Relaxed structures from a DFT study of Nb3Al (Pm-3n)

They can include metastable forms and reference structures, such as a clean host or a free molecule. Learned potentials proposed many of the starting structures, and made any amorphous part.

A crystal (Nb3Al), relaxed in rev-vdW-DF2:
{"group": "Pm-3n", "cell": {"a": 5.174}, "sites": [["Al", "2a", 0, 0, 0], ["Nb", "6c", 0, 0.5, 0.25]]}
